Relaxed structures: R-3m NaLuS2(10-14) on F-43m GaAs(100)

2 cells of NaLuS2(10-14) on 4 of GaAs(100), with [20-2-1] along [01-1]; the film is strained by +3.4% and +0.9% in the plane and −0.7% along its normal. The learned potential PET-MAD placed the film on the substrate, for up to three pairs of terminations. DFT then relaxed up to 6 Å on each side of the interface, with the rest of the substrate held and the rest of the film rigid, and the same atoms of each slab alone.

The interface (32 As, 32 Ga, 14 Lu, 14 Na and 28 S atoms), relaxed in r2SCAN+rVV10:
120
Lattice="0 7.9899 0 -7.9899 0 0 0 0 53.76" pbc="T T F"
Ga 0.001 -0.001 7.141
Ga -3.994 3.994 7.141
As -3.998 1.708 7.235
As -0.006 2.286 7.236
As -0.003 5.703 7.235
As -4.001 6.281 7.236
Ga -5.996 1.995 8.743
Ga -2.002 1.996 8.742
Ga -5.997 5.991 8.742
Ga -2.001 5.99 8.743
As -5.991 3.991 10.19
As -2 3.992 10.191
As -5.995 7.987 10.191
As -1.996 7.986 10.19
Ga -3.995 0 11.598
Ga 0 0 11.598
Ga -3.995 3.995 11.598
Ga 0 3.995 11.598
As -3.995 1.998 13.011
As 0 1.998 13.011
As -3.995 5.992 13.011
As 0 5.992 13.011
Ga -5.992 1.998 14.423
Ga -1.998 1.998 14.423
Ga -5.992 5.992 14.423
Ga -1.998 5.992 14.423
As -5.992 0 15.836
As -1.998 0 15.836
As -5.992 3.995 15.836
As -1.998 3.995 15.836
Ga -3.995 0 17.248
Ga 0 0 17.248
Ga -3.995 3.995 17.248
Ga 0 3.995 17.248
As -3.995 1.998 18.66
As 0 1.998 18.66
As -3.995 5.992 18.66
As 0 5.992 18.66
Ga -5.992 1.998 20.073
Ga -1.998 1.998 20.073
Ga -5.992 5.992 20.073
Ga -1.998 5.992 20.073
As -5.992 0 21.485
As -1.998 0 21.485
As -5.992 3.995 21.485
As -1.998 3.995 21.485
Ga -3.995 4.01 22.911
Ga 0 4.007 22.887
Ga -3.995 7.975 22.899
Ga 0 7.981 22.9
As -3.996 1.986 24.301
As -0.001 2.008 24.287
As -3.996 6.002 24.343
As -0.001 5.986 24.314
Ga -6.003 2.037 25.716
Ga -1.989 2.037 25.716
Ga -6.013 5.938 25.755
Ga -1.981 5.938 25.755
As -6.259 0 27.16
As -1.736 0 27.16
As -5.736 3.98 27.218
As -2.258 3.981 27.217
Ga -3.998 0.381 27.732
Ga -0.002 3.556 27.854
S -3.999 1.811 29.777
S -0.004 2.097 29.887
Lu -6.082 0.145 30.058
Lu -1.915 0.145 30.059
Na -5.814 4.166 30.096
Na -2.185 4.165 30.095
S -3.999 6.369 30.125
S -0.004 6.28 30.156
S -6.02 0.129 32.709
S -1.978 0.13 32.71
Na -3.999 2.237 32.767
Na -0.004 2.319 32.755
Lu -3.999 6.304 32.776
Lu -0.004 6.26 32.785
S -5.972 4.443 32.873
S -2.025 4.443 32.872
Na -5.997 0.389 35.53
Na -2.002 0.389 35.53
Lu -5.996 4.384 35.531
Lu -2.001 4.384 35.531
S -4 6.22 35.452
S -0.005 6.22 35.452
S -3.999 2.549 35.609
S -0.004 2.549 35.609
S -5.997 4.316 38.198
S -2.002 4.316 38.198
Lu -3.999 2.48 38.276
Lu -0.004 2.48 38.276
Na -3.999 6.475 38.276
Na -0.004 6.475 38.276
S -5.997 0.644 38.355
S -2.002 0.644 38.355
S -4 2.412 40.944
S -0.005 2.412 40.944
Lu -5.996 0.576 41.023
Lu -2.001 0.576 41.023
Na -5.997 4.57 41.022
Na -2.002 4.57 41.022
S -3.999 6.73 41.101
S -0.004 6.73 41.101
S -5.997 0.523 43.697
S -2.002 0.523 43.697
Na -4 2.65 43.8
Na -0.005 2.65 43.8
S -5.996 4.824 43.779
S -2.001 4.824 43.779
Lu -3.998 6.695 43.786
Lu -0.003 6.695 43.786
Lu -5.993 4.654 46.334
Lu -1.998 4.654 46.334
S -3.998 6.53 46.444
S -0.003 6.53 46.444
Na -5.992 0.795 46.542
Na -1.997 0.795 46.542
S -3.995 2.949 46.639
S 0 2.949 46.639

The strained slab of R-3m NaLuS2(10-14) alone (14 Lu, 14 Na and 28 S atoms), relaxed in r2SCAN+rVV10:
56
Lattice="0 7.9899 0 -7.9899 0 0 0 0 30.24" pbc="T T F"
S -4 1.969 6.764
S -0.005 1.968 6.764
Na -5.997 4.13 6.849
Na -2 4.127 6.85
S -3.999 6.399 6.955
S -0.003 6.399 6.955
Lu -5.998 0.268 7.072
Lu -2.003 0.268 7.071
S -5.997 0.104 9.62
S -2.002 0.104 9.619
Na -3.998 2.291 9.599
Na -0.006 2.285 9.599
Lu -3.999 6.234 9.616
Lu -0.004 6.234 9.615
S -5.996 4.429 9.704
S -2.001 4.429 9.704
S -3.999 6.201 12.297
S -0.004 6.201 12.297
Na -5.996 0.369 12.376
Na -2.001 0.369 12.376
Lu -5.996 4.365 12.376
Lu -2.001 4.365 12.376
S -3.999 2.529 12.454
S -0.004 2.529 12.454
S -5.996 4.296 15.043
S -2.001 4.296 15.043
Lu -3.998 2.46 15.122
Lu -0.003 2.46 15.122
Na -3.998 6.455 15.122
Na -0.004 6.455 15.122
S -5.996 0.625 15.2
S -2.001 0.625 15.2
S -3.999 2.392 17.789
S -0.004 2.392 17.789
Lu -5.996 0.556 17.868
Lu -2.001 0.556 17.868
Na -5.996 4.551 17.868
Na -2.001 4.551 17.868
S -3.999 6.71 17.946
S -0.004 6.71 17.946
S -5.996 0.503 20.543
S -2.001 0.503 20.543
Na -3.999 2.631 20.646
Na -0.004 2.631 20.646
S -5.995 4.804 20.624
S -2 4.804 20.624
Lu -3.997 6.675 20.632
Lu -0.003 6.675 20.632
Lu -5.993 4.635 23.18
Lu -1.998 4.635 23.18
S -3.997 6.51 23.29
S -0.002 6.51 23.29
Na -5.991 0.776 23.388
Na -1.996 0.776 23.388
S -3.995 2.929 23.485
S 0 2.929 23.485

The interface (32 As, 32 Ga, 14 Lu, 14 Na and 28 S atoms), relaxed in r2SCAN+rVV10:
120
Lattice="0 7.9899 0 -7.9899 0 0 0 0 56" pbc="T T F"
As -3.993 1.977 6.835
As -7.988 5.972 6.835
Ga -5.493 1.994 8.62
Ga -2.501 1.994 8.627
Ga -6.496 5.989 8.627
Ga -1.498 5.989 8.62
As -5.992 3.991 9.948
As -1.999 3.994 9.947
As -5.993 7.989 9.947
As -1.997 7.986 9.948
Ga 0 0.022 11.38
Ga -3.995 4.017 11.38
Ga -0.001 3.974 11.379
Ga -3.996 7.969 11.379
As -3.995 1.998 12.795
As 0 1.998 12.795
As -3.995 5.992 12.795
As 0 5.992 12.795
Ga -5.992 1.998 14.207
Ga -1.998 1.998 14.207
Ga -5.992 5.992 14.207
Ga -1.998 5.992 14.207
As -5.992 0 15.62
As -1.998 0 15.62
As -5.992 3.995 15.62
As -1.998 3.995 15.62
Ga -3.995 0 17.032
Ga 0 0 17.032
Ga -3.995 3.995 17.032
Ga 0 3.995 17.032
As -3.995 1.998 18.445
As 0 1.998 18.445
As -3.995 5.992 18.445
As 0 5.992 18.445
Ga -5.992 1.998 19.857
Ga -1.998 1.998 19.857
Ga -5.992 5.992 19.857
Ga -1.998 5.992 19.857
As -5.992 0 21.269
As -1.998 0 21.269
As -5.992 3.995 21.269
As -1.998 3.995 21.269
Ga -3.995 0 22.682
Ga 0 0 22.682
Ga -3.995 3.995 22.682
Ga 0 3.995 22.682
As -3.991 1.996 24.098
As -0.007 1.997 24.107
As -4.004 5.996 24.097
As -0.001 5.993 24.09
Ga -5.979 1.996 25.514
Ga -2.017 1.995 25.537
Ga -6.013 5.993 25.518
Ga -1.989 5.993 25.499
As -5.982 3.993 26.942
As -2.002 4.014 26.942
As -5.995 0.002 26.954
As -1.991 7.971 26.956
Ga -7.989 0.531 28.289
Ga -7.988 3.493 28.253
Ga -3.993 4.572 28.276
Ga -3.995 7.492 28.287
As -0.113 2.027 30.079
As -4.094 6.063 30.17
S -0.163 7.721 32.388
Na -6.132 1.947 32.49
Na -2.172 1.945 32.486
S -0.165 4.207 32.612
Lu -2.164 6.032 32.648
S -4.162 7.812 32.555
S -4.163 4.142 32.653
Lu -6.15 6.032 32.658
Na -0.168 0.084 35.244
S -6.159 5.896 35.243
S -2.164 5.895 35.242
Na -4.161 0.083 35.315
Lu -4.16 4.051 35.291
Lu -0.168 4.053 35.278
S -6.164 2.237 35.369
S -2.159 2.236 35.367
Lu -6.158 2.178 38.034
Lu -2.163 2.178 38.034
S -4.161 4.014 37.956
S -0.166 4.014 37.956
Na -6.158 6.173 38.034
Na -2.163 6.173 38.034
S -4.161 0.343 38.113
S -0.166 0.343 38.113
S -6.159 2.11 40.702
S -2.164 2.11 40.702
Lu -4.16 0.274 40.781
Lu -0.166 0.274 40.781
Na -4.161 4.269 40.78
Na -0.166 4.269 40.78
S -6.158 6.428 40.859
S -2.163 6.428 40.859
S -4.161 0.206 43.448
S -0.166 0.206 43.448
Na -6.158 2.365 43.526
Na -2.163 2.365 43.526
Lu -6.158 6.36 43.526
Lu -2.163 6.36 43.526
S -4.161 4.524 43.605
S -0.166 4.524 43.605
S -6.158 6.307 46.201
S -2.164 6.307 46.201
Na -4.161 0.444 46.304
Na -0.166 0.444 46.304
S -6.157 2.618 46.283
S -2.162 2.618 46.283
Lu -4.16 4.489 46.291
Lu -0.165 4.489 46.291
Lu -6.155 2.449 48.838
Lu -2.16 2.449 48.838
S -4.159 4.324 48.948
S -0.164 4.324 48.948
Na -6.153 6.579 49.046
Na -2.158 6.579 49.046
S -4.157 0.743 49.143
S -0.162 0.743 49.143
